Relaxed structures from a DFT study of one Sc atom on free-standing monolayer 1T-PtSe2 with one Se vacancy in the upper face

They can include metastable forms and reference structures, such as a clean host or a free molecule. Learned potentials proposed many of the starting structures, and made any amorphous part.

A slab (Pt16ScSe31, net moment 1 μB), relaxed in r2SCAN+rVV10:
48
Lattice="14.737 0 0 -7.3685 12.7626 0 0 0 17" pbc="T T F"
Se 10.353 2.659 6.766
Sc 11.337 0.382 6.945
Se 1.884 11.683 7.045
Se 5.846 11.485 7.231
Se 0.14 2.076 7.374
Se 7.179 2.178 7.395
Se -1.826 5.317 7.387
Se 1.862 5.292 7.445
Se 3.724 8.433 7.388
Se 3.772 2.127 7.468
Se 5.509 5.318 7.47
Se 9.123 5.439 7.471
Se 7.443 8.355 7.49
Se -3.687 8.475 7.541
Se -0.012 8.499 7.478
Se -5.452 11.645 7.533
Se -1.832 11.659 7.54
Pt 9.138 1.123 8.482
Pt 11.012 4.255 8.631
Pt 3.749 10.612 8.551
Pt 13.175 0.932 8.652
Pt 0.013 4.212 8.71
Pt 1.898 1.008 8.756
Pt 5.517 1.041 8.845
Pt 3.665 4.215 8.807
Pt 7.324 4.267 8.782
Pt -1.82 7.396 8.798
Pt 1.868 7.423 8.752
Pt 5.544 7.45 8.808
Pt 0.007 10.597 8.836
Pt 7.487 10.568 8.807
Pt 9.233 7.434 8.916
Pt -3.642 10.59 8.873
Se 11.142 0.042 9.767
Se 12.886 3.01 9.853
Se 7.501 0.007 10.036
Se 9.203 3.123 9.952
Se 1.96 9.613 9.989
Se 5.512 9.634 10.049
Se 1.803 3.119 10.092
Se 5.516 3.184 10.15
Se -3.619 6.268 10.139
Se 0.035 6.327 10.077
Se 3.685 6.369 10.108
Se 7.35 6.36 10.181
Se -1.872 9.454 10.224
Se -5.498 9.594 10.234
Se -3.705 12.722 10.186

A slab (Pt16ScSe31, net moment 1 μB), relaxed in r2SCAN+rVV10:
48
Lattice="14.737 0 0 -7.3685 12.7626 0 0 0 17" pbc="T T F"
Sc 12.572 1.251 6.692
Se 10.431 2.486 7.057
Se 0.105 2.118 7.584
Se 7.247 2.144 7.603
Se 3.878 2.218 7.552
Se -1.835 5.33 7.568
Se 1.847 5.32 7.639
Se 5.502 5.332 7.626
Se 9.135 5.415 7.604
Se 7.387 8.296 7.556
Se -0.005 8.511 7.632
Se 3.686 8.503 7.64
Se 5.587 11.615 7.589
Se 1.836 11.686 7.569
Se -3.69 8.509 7.669
Se -5.502 11.684 7.681
Se -1.846 11.703 7.668
Pt 9.188 1.09 8.822
Pt 11.018 4.26 8.822
Pt 1.876 1.015 8.937
Pt -0.007 4.25 8.922
Pt 7.335 4.274 8.935
Pt 3.684 10.643 8.924
Pt 7.428 10.629 8.939
Pt 5.513 1.062 9.006
Pt 3.675 4.249 8.97
Pt -1.836 7.434 8.956
Pt 1.844 7.444 8.963
Pt 5.526 7.455 8.972
Pt 9.205 7.456 9.008
Pt -3.663 10.623 9.007
Pt 0.012 10.636 8.955
Pt 13.072 0.961 9.066
Se 11.108 0.058 10.186
Se 12.873 3.113 10.183
Se 9.213 3.189 10.173
Se 3.634 0.002 10.306
Se 7.447 0.015 10.262
Se 1.817 3.135 10.267
Se 5.519 3.207 10.299
Se 0.002 6.334 10.26
Se 11.079 6.305 10.263
Se 3.671 6.387 10.306
Se 7.351 6.378 10.301
Se -1.804 9.55 10.308
Se 1.883 9.593 10.26
Se 5.562 9.622 10.27
Se 9.184 9.614 10.308

A slab (Pt16ScSe31, net moment 1 μB), relaxed in r2SCAN+rVV10:
48
Lattice="14.737 0 0 -7.3685 12.7626 0 0 0 17" pbc="T T F"
Sc -0.001 0.002 6.575
Se -0.001 2.258 7.507
Se 3.915 2.263 7.545
Se 10.817 2.263 7.544
Se 7.366 8.239 7.544
Se -5.416 11.636 7.506
Se 5.413 11.636 7.504
Se 7.366 2.129 7.721
Se -1.843 5.343 7.746
Se 1.839 5.343 7.746
Se 5.525 5.318 7.721
Se 9.208 5.319 7.721
Se -3.665 8.499 7.746
Se -0.002 8.509 7.74
Se 3.661 8.5 7.747
Se -1.825 11.687 7.746
Se 1.821 11.687 7.747
Pt 1.828 1.058 8.771
Pt 12.906 1.057 8.77
Pt 7.366 10.652 8.77
Pt 5.517 1.073 9.034
Pt 9.215 1.073 9.034
Pt 3.686 4.245 9.035
Pt 11.046 4.245 9.034
Pt 7.366 4.255 9.043
Pt 5.535 7.448 9.035
Pt 9.197 7.447 9.034
Pt -0.002 4.289 9.076
Pt -1.842 7.447 9.079
Pt 1.838 7.447 9.079
Pt -3.658 10.62 9.076
Pt -0.002 10.634 9.078
Pt 3.653 10.62 9.078
Se 3.551 0.064 10.261
Se 11.182 0.065 10.26
Se 1.829 3.047 10.261
Se 12.904 3.047 10.259
Se 5.645 9.656 10.26
Se 9.088 9.655 10.259
Se 7.366 0.007 10.395
Se 5.52 3.189 10.363
Se 9.212 3.189 10.362
Se -0.002 6.413 10.423
Se 3.687 6.38 10.395
Se 7.366 6.387 10.363
Se 11.046 6.38 10.395
Se -1.817 9.557 10.423
Se 1.809 9.555 10.425

A slab (Pt16ScSe31, net moment 1 μB), relaxed in r2SCAN+rVV10:
48
Lattice="14.737 0 0 -7.3685 12.7626 0 0 0 17" pbc="T T F"
Se 3.9 2.254 7.075
Se 10.815 2.266 7.081
Se 7.368 8.238 7.08
Se 7.388 2.131 7.223
Se -1.85 5.311 7.248
Se 1.838 5.316 7.232
Se 5.538 5.334 7.22
Se -3.697 8.509 7.247
Se -0.006 8.508 7.231
Se 3.682 8.507 7.237
Se -1.849 11.7 7.232
Se 1.838 11.702 7.239
Se 5.53 11.703 7.237
Se 0.019 2.104 7.26
Se 9.224 5.326 7.255
Se -5.541 11.731 7.261
Pt 5.53 1.078 8.542
Pt 12.855 1.075 8.52
Pt 3.696 4.254 8.542
Pt 7.37 4.257 8.545
Pt 7.355 10.593 8.519
Pt 1.919 1.112 8.551
Pt 9.201 1.067 8.566
Pt -0.001 4.253 8.563
Pt 11.035 4.26 8.57
Pt -1.847 7.445 8.565
Pt 1.837 7.443 8.559
Pt 5.523 7.438 8.563
Pt 9.204 7.43 8.568
Pt -3.689 10.639 8.562
Pt -0.006 10.636 8.56
Pt 3.676 10.633 8.559
Sc 0.001 -0.001 9.749
Se 3.681 0.002 9.9
Se 11.061 0.008 9.873
Se 1.842 3.194 9.899
Se 5.528 3.195 9.874
Se 9.199 3.193 9.891
Se 12.905 3.156 9.888
Se -3.672 6.392 9.925
Se -0.004 6.378 9.886
Se 3.669 6.378 9.9
Se 7.362 6.374 9.889
Se -1.851 9.574 9.885
Se 1.835 9.57 9.885
Se 5.533 9.576 9.873
Se 9.183 9.602 9.889
Se -0.013 12.754 9.902

A slab (Pt16ScSe31, net moment 1 μB), relaxed in r2SCAN+rVV10:
48
Lattice="14.737 0 0 -7.3685 12.7626 0 0 0 17" pbc="T T F"
Se 0.421 2.176 6.922
Se 5.516 11.64 6.904
Se 10.636 2.143 7.025
Se 7.372 8.271 7.012
Se 3.872 2.214 7.131
Se -1.858 5.302 7.079
Se 1.918 5.357 7.131
Se 9.17 5.336 7.191
Se 5.535 5.352 7.198
Se -3.698 8.505 7.168
Se -0.004 8.525 7.165
Se 3.707 8.571 7.16
Se -5.502 11.723 7.174
Se 1.794 11.722 7.247
Pt 12.912 1.434 7.335
Se 7.334 2.102 7.272
Se -1.848 11.704 7.255
Pt 0.083 4.239 8.352
Pt 10.989 4.215 8.417
Pt 7.374 10.706 8.398
Pt 1.903 1.043 8.489
Pt 3.707 4.27 8.515
Pt 7.345 4.27 8.532
Pt -1.846 7.417 8.462
Pt 1.86 7.469 8.473
Pt 5.536 7.477 8.495
Pt 9.197 7.454 8.502
Pt -3.696 10.618 8.523
Pt 3.68 10.683 8.495
Pt 9.122 1.044 8.63
Pt 5.501 1.054 8.602
Pt -0.021 10.616 8.563
Sc 6.008 12.76 9.328
Se 12.966 2.921 9.37
Se 1.834 3.172 9.784
Se -3.663 6.343 9.798
Se 0.005 6.34 9.754
Se 3.679 6.421 9.837
Se 7.354 6.41 9.836
Se -1.864 9.509 9.844
Se 1.878 9.568 9.827
Se 9.124 9.619 9.768
Se 5.573 9.67 9.8
Se 5.512 3.211 9.89
Se 9.197 3.221 9.863
Se -3.756 12.724 9.889
Se -0.059 12.709 9.964
Se 3.482 12.624 10.096

A slab (Pt16ScSe31, net moment 1 μB), relaxed in r2SCAN+rVV10:
48
Lattice="14.737 0 0 -7.3685 12.7626 0 0 0 17" pbc="T T F"
Se 3.954 2.249 6.893
Se 0.149 2.272 6.924
Se 7.397 8.213 6.893
Se 5.476 11.497 6.924
Se 1.865 5.302 7.02
Se 3.709 8.496 7.021
Se 5.612 5.268 7.053
Se -3.69 8.515 7.094
Se -0.016 8.517 7.072
Se -5.561 11.719 7.055
Se -1.851 11.7 7.095
Se 7.471 2.111 7.184
Se 9.276 5.236 7.184
Se -1.877 5.318 7.176
Se 1.824 11.729 7.176
Se 11.271 2.001 7.697
Pt 1.894 1.12 8.314
Pt 1.857 7.436 8.348
Pt 7.345 10.562 8.314
Pt 5.528 1.066 8.412
Pt 3.724 4.247 8.353
Pt 0.05 4.309 8.415
Pt 5.552 7.414 8.353
Pt 9.21 7.442 8.412
Pt -1.848 7.473 8.439
Pt -0.028 10.626 8.439
Pt 3.662 10.565 8.415
Pt -3.718 10.655 8.404
Sc 14.087 0.375 8.53
Pt 7.395 4.239 8.478
Pt 9.187 1.009 8.637
Pt 11.089 4.302 8.637
Se 3.613 0.042 9.683
Se 1.891 3.183 9.677
Se 5.514 3.189 9.745
Se 0.044 6.427 9.73
Se 3.688 6.379 9.69
Se 7.363 6.393 9.745
Se 1.824 9.511 9.73
Se 5.558 9.534 9.677
Se 9.139 9.612 9.683
Se -3.698 6.494 9.82
Se -1.882 9.595 9.751
Se -0.105 12.718 9.82
Pt 12.21 1.459 9.874
Se 9.182 3.207 9.942
Se -1.657 3.65 10.107
Se 3.378 12.373 10.107

A slab (Pt16ScSe31, net moment 1 μB), relaxed in r2SCAN+rVV10:
48
Lattice="14.737 0 0 -7.3685 12.7626 0 0 0 17" pbc="T T F"
Se 0.212 2.235 6.792
Se 10.81 2.269 6.793
Se 5.54 11.477 6.803
Se 1.875 5.289 6.937
Se 3.729 8.503 6.938
Se -5.507 11.691 6.941
Se 3.755 2.139 6.956
Se 7.379 2.121 6.997
Se -1.82 5.324 6.995
Se 5.561 5.303 6.966
Se 9.224 5.317 6.996
Se -3.665 8.501 6.988
Se 0.012 8.505 6.978
Se 7.396 8.45 6.958
Se -1.823 11.692 6.989
Se 1.851 11.682 6.998
Sc 12.846 1.107 7.856
Pt 1.884 1.054 8.209
Pt 7.4 10.611 8.212
Pt 9.205 1.033 8.342
Pt 5.528 1.056 8.317
Pt 3.708 4.23 8.288
Pt 7.392 4.245 8.32
Pt 0.044 4.268 8.298
Pt 11.08 4.279 8.34
Pt -1.821 7.446 8.318
Pt 1.874 7.43 8.262
Pt 5.563 7.444 8.29
Pt 9.222 7.452 8.316
Pt -3.673 10.632 8.295
Pt 0.012 10.622 8.32
Pt 3.695 10.597 8.302
Se 1.851 3.13 9.597
Se 5.543 3.183 9.647
Se -3.674 6.394 9.647
Se 0.047 6.379 9.617
Se 3.709 6.371 9.592
Se 7.388 6.376 9.647
Se 1.868 9.536 9.619
Se -5.547 9.632 9.612
Se 5.586 9.601 9.6
Se -3.744 12.755 9.612
Se -0.004 12.752 9.649
Se 9.243 3.176 9.651
Se -1.836 9.571 9.651
Se -1.758 3.624 9.935
Se 3.35 12.478 9.939
Pt 12.395 1.353 10.208

A slab (Pt16ScSe31, net moment 1 μB), relaxed in r2SCAN+rVV10:
48
Lattice="14.737 0 0 -7.3685 12.7626 0 0 0 17" pbc="T T F"
Se 0.103 2.229 6.989
Se 10.817 2.263 7.029
Se 5.49 11.558 6.989
Se -5.54 11.706 7.128
Se 3.715 2.175 7.183
Se 7.334 2.15 7.248
Se -1.9 5.325 7.223
Se 1.784 5.323 7.223
Se 5.478 5.346 7.238
Se 9.173 5.335 7.248
Se -3.718 8.511 7.224
Se -0.038 8.53 7.223
Se 7.342 8.456 7.183
Se 3.65 8.555 7.223
Se -1.861 11.726 7.224
Se 1.807 11.745 7.222
Pt 1.808 1.077 8.407
Sc 12.792 1.124 8.442
Pt 7.339 10.657 8.406
Pt -0.07 4.223 8.523
Pt 1.806 7.466 8.542
Pt -3.722 10.657 8.512
Pt 3.676 10.711 8.522
Pt 5.488 1.083 8.565
Pt 9.176 1.095 8.568
Pt 3.628 4.263 8.554
Pt 7.319 4.282 8.564
Pt 11.008 4.268 8.568
Pt -1.877 7.455 8.553
Pt 5.49 7.489 8.554
Pt 9.175 7.468 8.565
Pt -0.027 10.661 8.553
Se 3.572 0.02 9.825
Pt 14.647 0.05 9.806
Se 1.761 3.132 9.825
Se 5.536 9.671 9.825
Se 9.137 9.659 9.825
Se 7.341 0.018 9.894
Se 5.471 3.214 9.885
Se 9.163 3.218 9.894
Se -0.037 6.369 9.864
Se 3.638 6.408 9.878
Se 7.32 6.417 9.885
Se 11.023 6.396 9.894
Se -1.882 9.595 9.871
Se 1.834 9.609 9.864
Se -1.88 3.316 10.011
Se 3.557 12.732 10.011

A slab (Pt16ScSe31, net moment 1 μB), relaxed in r2SCAN+rVV10:
48
Lattice="14.737 0 0 -7.3685 12.7626 0 0 0 17" pbc="T T F"
Se 10.313 2.656 6.801
Sc 11.277 0.373 7.172
Se 5.796 11.449 7.212
Se 1.774 11.637 7.159
Se 0.117 2.096 7.348
Se 7.076 2.244 7.342
Se 3.8 2.181 7.424
Se -1.85 5.34 7.375
Se 1.847 5.31 7.423
Se 5.485 5.349 7.445
Se 7.425 8.33 7.446
Se 3.707 8.437 7.368
Se -0.009 8.507 7.421
Se 9.104 5.461 7.452
Se -3.698 8.502 7.514
Se -5.468 11.67 7.519
Se -1.85 11.713 7.491
Pt 9.056 1.185 8.501
Pt 10.998 4.275 8.619
Pt 3.749 10.585 8.58
Pt 13.233 0.914 8.705
Pt 1.874 1.04 8.728
Pt -0.008 4.229 8.686
Pt 1.85 7.435 8.73
Pt 0.025 10.639 8.746
Pt 5.487 1.07 8.835
Pt 3.655 4.248 8.787
Pt 7.299 4.296 8.761
Pt -1.824 7.428 8.77
Pt 5.53 7.469 8.794
Pt -3.646 10.625 8.842
Pt 7.474 10.614 8.8
Pt 9.222 7.455 8.892
Se 11.199 0.009 9.833
Se 12.886 3.018 9.848
Se 7.458 0.033 10.039
Se 9.173 3.189 9.958
Se 1.937 9.608 9.991
Se 1.786 3.14 10.059
Se 5.495 3.214 10.134
Se -3.619 6.287 10.113
Se 0.016 6.343 10.058
Se 3.663 6.396 10.096
Se -1.749 9.566 10.111
Se 5.538 9.645 10.056
Se 7.344 6.385 10.165
Se -5.506 9.627 10.199
Se -3.734 12.751 10.165

A slab (Pt16ScSe31, net moment 1 μB), relaxed in r2SCAN+rVV10:
48
Lattice="14.737 0 0 -7.3685 12.7626 0 0 0 17" pbc="T T F"
Pt 7.57 10.403 6.907
Se 7.278 8.053 7.057
Se -5.307 11.962 7.054
Se 5.455 11.777 7.152
Se 0.004 2.188 7.307
Se -3.737 8.54 7.343
Se 7.366 2.105 7.426
Se 11.012 2.148 7.367
Se 3.73 2.186 7.405
Se -1.869 5.347 7.367
Se 1.852 5.339 7.408
Se 5.485 5.288 7.444
Se 9.198 5.3 7.404
Se -0.009 8.532 7.37
Se 3.694 8.508 7.377
Se -1.862 11.731 7.381
Se 1.877 11.712 7.382
Pt 1.742 1.102 8.642
Pt 13.011 1.061 8.615
Pt -3.739 10.679 8.648
Pt 9.26 1.056 8.743
Pt 7.358 4.235 8.739
Pt -0.021 4.288 8.682
Pt 11.052 4.251 8.714
Pt 5.51 7.42 8.71
Pt 9.163 7.447 8.664
Pt -1.876 7.481 8.683
Pt 1.833 7.474 8.714
Pt 3.746 10.646 8.661
Pt 0 10.66 8.694
Pt 5.486 1.068 8.755
Pt 3.653 4.254 8.782
Sc 7.425 11.257 9.176
Se 3.564 0.014 10.02
Se 7.374 0.002 10.047
Se -1.807 3.136 9.989
Se 1.745 3.148 10.043
Se -0.033 6.419 10.02
Se 7.36 6.381 10.034
Se 11.025 6.417 10.015
Se -1.896 9.618 9.989
Se 1.871 9.615 10.01
Se 3.819 12.761 10.001
Se 5.512 3.187 10.093
Se 9.224 3.187 10.059
Se 3.656 6.422 10.085
Se -5.473 9.548 10.092
Se 5.514 9.565 10.081
